Relaxed point defects in Mn3Pt7 (C2/m)

Each is one defect in a periodic cell, named by the atoms that it adds and removes. Nearby atoms may have rearranged, and its site needn't be the most stable one. Unless it was free, the lattice is the bulk crystal's, which may come from another functional.

One Mn vacancy (Mn29Pt70, net moment 4.5 μB), relaxed in r2SCAN:
99
Lattice="-2.3256 0 10.7879 -4.7553 9.7813 -10.8072 -4.7553 -9.7813 -10.8072" pbc="T T T"
Pt -10.053 0 -18.923
Pt -9.002 -1.923 -17.318
Pt -9.002 1.923 -17.318
Mn -10.662 0 -16.24
Pt -7.938 0 -15.687
Pt -7.954 -3.906 -15.644
Pt -7.954 3.906 -15.644
Pt -9.563 -1.948 -14.595
Pt -9.563 1.948 -14.595
Mn -6.86 -5.863 -14.083
Mn -6.863 -1.953 -14.076
Mn -6.863 1.953 -14.076
Mn -6.86 5.863 -14.083
Mn -8.567 0 -12.966
Pt -5.866 -3.908 -12.448
Pt -5.865 0 -12.44
Pt -5.866 3.908 -12.448
Pt -7.484 -1.951 -11.379
Pt -7.484 1.951 -11.379
Mn -4.754 -5.877 -10.796
Mn -4.759 -1.956 -10.798
Mn -4.759 1.956 -10.798
Mn -4.754 5.877 -10.796
Pt -9.143 0 -10.271
Pt -9.114 -3.899 -10.234
Pt -9.114 3.899 -10.234
Pt -6.395 -7.828 -9.742
Pt -6.403 -3.903 -9.733
Pt -6.424 0 -9.721
Pt -6.403 3.903 -9.733
Pt -6.395 7.828 -9.742
Pt -10.733 -1.933 -9.192
Pt -10.733 1.933 -9.192
Mn -8.022 -5.866 -8.685
Mn -8.022 5.866 -8.685
Mn -8.085 -1.881 -8.643
Mn -8.085 1.881 -8.643
Pt -5.335 -5.873 -8.108
Pt -5.349 -1.952 -8.106
Pt -5.349 1.952 -8.106
Pt -5.335 5.873 -8.108
Pt -7.037 -3.897 -7.063
Pt -7.037 3.897 -7.063
Pt -7.021 0 -7.02
Pt -4.282 -3.913 -6.48
Pt -4.274 0 -6.477
Pt -4.282 3.913 -6.48
Pt -8.648 -1.928 -5.989
Pt -8.648 1.928 -5.989
Mn -5.908 -5.879 -5.428
Mn -5.917 -1.96 -5.406
Mn -5.917 1.96 -5.406
Mn -5.908 5.879 -5.428
Pt -3.197 -1.96 -4.829
Pt -3.197 1.96 -4.829
Pt -7.555 -7.826 -4.354
Pt -7.562 -3.905 -4.353
Pt -7.562 3.905 -4.353
Pt -7.555 7.826 -4.354
Pt -7.561 0 -4.337
Pt -4.811 -3.916 -3.766
Pt -4.81 0 -3.763
Pt -4.811 3.916 -3.766
Mn -2.107 0 -3.276
Pt -6.505 -5.865 -2.727
Pt -6.501 -1.958 -2.708
Pt -6.501 1.958 -2.708
Pt -6.505 5.865 -2.727
Mn -3.818 -5.874 -2.141
Mn -3.816 -1.961 -2.136
Mn -3.816 1.961 -2.136
Mn -3.818 5.874 -2.141
Pt -1.11 -1.959 -1.649
Pt -1.11 1.959 -1.649
Pt -5.447 -7.82 -1.099
Pt -5.443 -3.92 -1.08
Pt -5.442 0 -1.079
Pt -5.443 3.92 -1.08
Pt -5.447 7.82 -1.099
Pt -2.723 -3.919 -0.579
Pt -2.72 0 -0.585
Pt -2.723 3.919 -0.579
Mn -0.005 0 -0.008
Pt -4.36 -1.957 0.567
Pt -4.36 1.957 0.567
Pt -5.976 -3.916 1.629
Pt -5.977 0 1.629
Pt -5.976 3.916 1.629
Mn -3.247 0 2.122
Mn -4.979 -5.885 3.252
Mn -4.979 -1.956 3.254
Mn -4.979 1.956 3.254
Mn -4.979 5.885 3.252
Pt -2.262 -1.954 3.748
Pt -2.262 1.954 3.748
Pt -3.885 -3.917 4.808
Pt -3.884 0 4.808
Pt -3.885 3.917 4.808
Pt -1.744 0 8.078

One Pt vacancy (Mn30Pt69, net moment 0.8 μB), relaxed in r2SCAN:
99
Lattice="-2.3256 0 10.7879 -4.7553 9.7813 -10.8072 -4.7553 -9.7813 -10.8072" pbc="T T T"
Pt -10.087 0 -18.921
Pt -7.945 -3.902 -15.633
Pt -7.942 0 -15.645
Pt -7.945 3.902 -15.633
Pt -9.566 -1.948 -14.575
Pt -9.566 1.948 -14.575
Mn -6.856 -5.861 -14.076
Mn -6.855 -1.951 -14.087
Mn -6.855 1.951 -14.087
Mn -6.856 5.861 -14.076
Mn -8.565 0 -12.941
Pt -5.861 -3.894 -12.447
Pt -5.881 0 -12.434
Pt -5.861 3.894 -12.447
Pt -7.468 -1.917 -11.377
Pt -7.468 1.917 -11.377
Mn -4.756 -5.867 -10.806
Mn -4.805 -1.901 -10.779
Mn -11.827 0 -10.824
Mn -4.805 1.901 -10.779
Mn -4.756 5.867 -10.806
Pt -9.105 -3.903 -10.239
Pt -9.082 0 -10.248
Pt -9.105 3.903 -10.239
Pt -6.398 -7.826 -9.743
Pt -6.394 -3.883 -9.742
Pt -6.394 3.883 -9.742
Pt -6.398 7.826 -9.743
Pt -10.717 -1.952 -9.183
Pt -10.717 1.952 -9.183
Mn -8.02 -5.865 -8.689
Mn -7.974 -1.898 -8.721
Mn -7.974 1.898 -8.721
Mn -8.02 5.865 -8.689
Pt -5.338 -5.869 -8.113
Pt -5.346 -1.921 -8.12
Pt -5.346 1.921 -8.12
Pt -5.338 5.869 -8.113
Mn -9.714 0 -7.572
Pt -7.018 -3.897 -7.066
Pt -7.006 0 -7.117
Pt -7.018 3.897 -7.066
Pt -4.273 -7.828 -6.483
Pt -4.276 -3.934 -6.473
Pt -4.288 0 -6.49
Pt -4.276 3.934 -6.473
Pt -4.273 7.828 -6.483
Pt -8.625 -1.943 -6.011
Pt -8.625 1.943 -6.011
Mn -5.919 -5.87 -5.415
Mn -5.913 -1.956 -5.413
Mn -5.913 1.956 -5.413
Mn -5.919 5.87 -5.415
Pt -3.201 -1.958 -4.831
Pt -3.201 1.958 -4.831
Pt -7.544 0 -4.359
Pt -7.56 -7.824 -4.349
Pt -7.551 -3.905 -4.349
Pt -7.551 3.905 -4.349
Pt -7.56 7.824 -4.349
Pt -4.808 -3.917 -3.761
Pt -4.809 0 -3.758
Pt -4.808 3.917 -3.761
Mn -2.106 0 -3.272
Pt -6.498 -5.867 -2.716
Pt -6.504 -1.949 -2.704
Pt -6.504 1.949 -2.704
Pt -6.498 5.867 -2.716
Mn -3.81 -5.878 -2.128
Mn -3.82 -1.958 -2.132
Mn -3.82 1.958 -2.132
Mn -3.81 5.878 -2.128
Pt -1.109 -1.955 -1.646
Pt -1.109 1.955 -1.646
Pt -5.438 -7.825 -1.083
Pt -5.445 -3.909 -1.075
Pt -5.471 0 -1.062
Pt -5.445 3.909 -1.075
Pt -5.438 7.825 -1.083
Pt -2.719 -3.919 -0.579
Pt -2.733 0 -0.582
Pt -2.719 3.919 -0.579
Pt -4.375 -1.953 0.571
Pt -4.375 1.953 0.571
Pt -5.984 -3.906 1.626
Pt -6.021 0 1.634
Pt -5.984 3.906 1.626
Mn -3.275 0 2.118
Mn -4.969 -5.876 3.249
Mn -4.969 5.876 3.249
Mn -4.983 -1.965 3.258
Mn -4.983 1.965 3.258
Pt -2.272 -1.954 3.746
Pt -2.272 1.954 3.746
Pt -3.882 -3.919 4.81
Pt -3.892 0 4.81
Pt -3.882 3.919 4.81
Mn -1.164 0 5.39
Pt -1.744 0 8.092
